Relaxed structures: Fm-3m Cu(100) on F-43m VFeSb(100)

5 cells of Cu(100) on 2 of VFeSb(100), with [031] along [001]; the film is strained by +1.7% and +1.7% in the plane and −2.5% along its normal. The learned potential PET-MAD placed the film on the substrate, for up to three pairs of terminations. DFT then relaxed up to 6 Å on each side of the interface, with the rest of the substrate held and the rest of the film rigid, and the same atoms of each slab alone.

The interface (35 Cu, 16 Fe, 16 Sb and 16 V atoms), relaxed in r2SCAN+rVV10:
83
Lattice="4.0576 4.0576 0 -4.0576 4.0576 0 0 0 48" pbc="T T F"
Fe -0.001 6.089 7.046
Sb -0.007 0.325 7.97
Sb -0.006 3.736 7.971
V -1.723 6.091 8.348
V 1.704 6.089 8.35
Fe -2.034 4.061 9.588
Fe 2.025 4.059 9.587
V 0 0.003 10.97
V 0 4.06 10.97
Sb -2.029 2.031 11.066
Sb 2.028 2.03 11.067
Fe 0 2.029 12.463
Fe 0 6.086 12.463
Sb 0 0 13.897
V -2.029 2.029 13.897
V 2.029 2.029 13.897
Sb 0 4.058 13.897
Fe -2.029 4.058 15.332
Fe 2.029 4.058 15.332
V 0 0 16.766
Sb -2.029 2.029 16.766
Sb 2.029 2.029 16.766
V 0 4.058 16.766
Fe 0 2.029 18.201
Fe 0 6.086 18.201
Sb 0 0 19.635
V -2.029 2.029 19.635
V 2.029 2.029 19.635
Sb 0 4.058 19.635
Fe -2.029 4.058 21.07
Fe 2.029 4.058 21.07
V 0 0 22.505
Sb -2.029 2.029 22.505
Sb 2.029 2.029 22.505
V 0 4.058 22.505
Fe 0 2.029 23.939
Fe 0 6.086 23.939
Sb -4.053 4.059 25.362
Sb -0.002 4.056 25.362
V -2.019 6.089 25.389
V 2.021 6.084 25.389
Fe -2.028 4.051 26.81
Fe 2.03 4.051 26.803
V -0.017 0.16 28.199
V 0.026 3.884 28.198
Sb -1.815 6.066 28.279
Sb 1.824 6.093 28.279
Fe 0.005 2.024 29.314
Cu 0.006 6.085 30.309
Cu 1.686 2.876 30.761
Cu -0.811 3.745 30.77
Cu -3.23 4.364 30.769
Cu 2.384 5.234 30.763
Cu 0.008 2.026 32.39
Cu -2.439 2.807 32.442
Cu 3.285 3.613 32.425
Cu 0.787 4.496 32.427
Cu -1.603 5.303 32.441
Cu 1.619 2.853 34.144
Cu 2.455 5.257 34.144
Cu -0.814 3.642 34.152
Cu -3.228 4.468 34.151
Cu 0.008 6.084 34.176
Cu 0.008 2.026 35.889
Cu -2.426 2.837 35.889
Cu 3.254 3.649 35.889
Cu 0.82 4.461 35.889
Cu -1.615 5.272 35.889
Cu 1.631 2.838 37.597
Cu -0.804 3.649 37.597
Cu -3.238 4.461 37.597
Cu 2.442 5.272 37.597
Cu 0.008 6.084 37.597
Cu 0.006 2.024 39.337
Cu -2.428 2.836 39.337
Cu 3.252 3.647 39.337
Cu 0.818 4.458 39.337
Cu -1.617 5.27 39.337
Cu 1.63 2.835 41.012
Cu -0.805 3.646 41.012
Cu -3.239 4.458 41.012
Cu 2.442 5.269 41.012
Cu 0.007 6.081 41.012

The slab of F-43m VFeSb(100) alone (16 Fe, 16 Sb and 16 V atoms), relaxed in r2SCAN+rVV10:
48
Lattice="4.0576 4.0576 0 -4.0576 4.0576 0 0 0 35.84" pbc="T T F"
Fe -0.001 6.089 6.765
Sb -0.007 0.325 7.689
Sb -0.006 3.736 7.69
V -1.723 6.091 8.067
V 1.704 6.089 8.068
Fe -2.034 4.061 9.307
Fe 2.025 4.059 9.306
V 0 0.003 10.689
V 0 4.06 10.689
Sb -2.029 2.031 10.785
Sb 2.028 2.03 10.786
Fe 0 2.029 12.181
Fe 0 6.086 12.181
Sb 0 0 13.616
V -2.029 2.029 13.616
V 2.029 2.029 13.616
Sb 0 4.058 13.616
Fe -2.029 4.058 15.051
Fe 2.029 4.058 15.051
V 0 0 16.485
Sb -2.029 2.029 16.485
Sb 2.029 2.029 16.485
V 0 4.058 16.485
Fe 0 2.029 17.92
Fe 0 6.086 17.92
Sb 0 0 19.354
V -2.029 2.029 19.354
V 2.029 2.029 19.354
Sb 0 4.058 19.354
Fe -2.029 4.058 20.789
Fe 2.029 4.058 20.789
V 0 0 22.223
Sb -2.029 2.029 22.223
Sb 2.029 2.029 22.223
V 0 4.058 22.223
Fe 0 2.029 23.658
Fe 0 6.086 23.658
Sb 0.001 4.07 25.044
Sb 0 8.103 25.044
V -2.021 2.029 25.17
V 2.022 2.029 25.17
Fe -2.028 4.057 26.534
Fe 2.029 4.057 26.534
V 0 0.368 27.755
V 0 3.691 27.755
Sb -1.697 6.086 28.157
Sb 1.698 6.086 28.157
Fe 0 2.026 29.071

The strained slab of Fm-3m Cu(100) alone (35 Cu atoms), relaxed in r2SCAN+rVV10:
35
Lattice="4.0576 4.0576 0 -4.0576 4.0576 0 0 0 24" pbc="T T F"
Cu 1.636 2.836 6.846
Cu -0.799 3.648 6.846
Cu -3.233 4.46 6.846
Cu 2.447 5.271 6.846
Cu 0.013 6.083 6.846
Cu 0.013 2.026 8.529
Cu -2.421 2.837 8.529
Cu 3.259 3.648 8.529
Cu 0.824 4.46 8.528
Cu -1.61 5.271 8.529
Cu 1.636 2.837 10.268
Cu -0.798 3.649 10.268
Cu -3.233 4.46 10.267
Cu 2.447 5.272 10.268
Cu 0.013 6.083 10.267
Cu 0.013 2.026 12.001
Cu -2.421 2.837 12.001
Cu 3.259 3.649 12.001
Cu 0.825 4.46 12.001
Cu -1.61 5.272 12.001
Cu 1.636 2.837 13.709
Cu -0.799 3.649 13.709
Cu -3.233 4.46 13.709
Cu 2.447 5.272 13.709
Cu 0.013 6.083 13.709
Cu 0.011 2.024 15.448
Cu -2.423 2.835 15.448
Cu 3.257 3.647 15.448
Cu 0.823 4.458 15.448
Cu -1.612 5.27 15.448
Cu 1.635 2.834 17.123
Cu -0.799 3.646 17.123
Cu -3.234 4.457 17.123
Cu 2.447 5.269 17.123
Cu 0.012 6.08 17.123
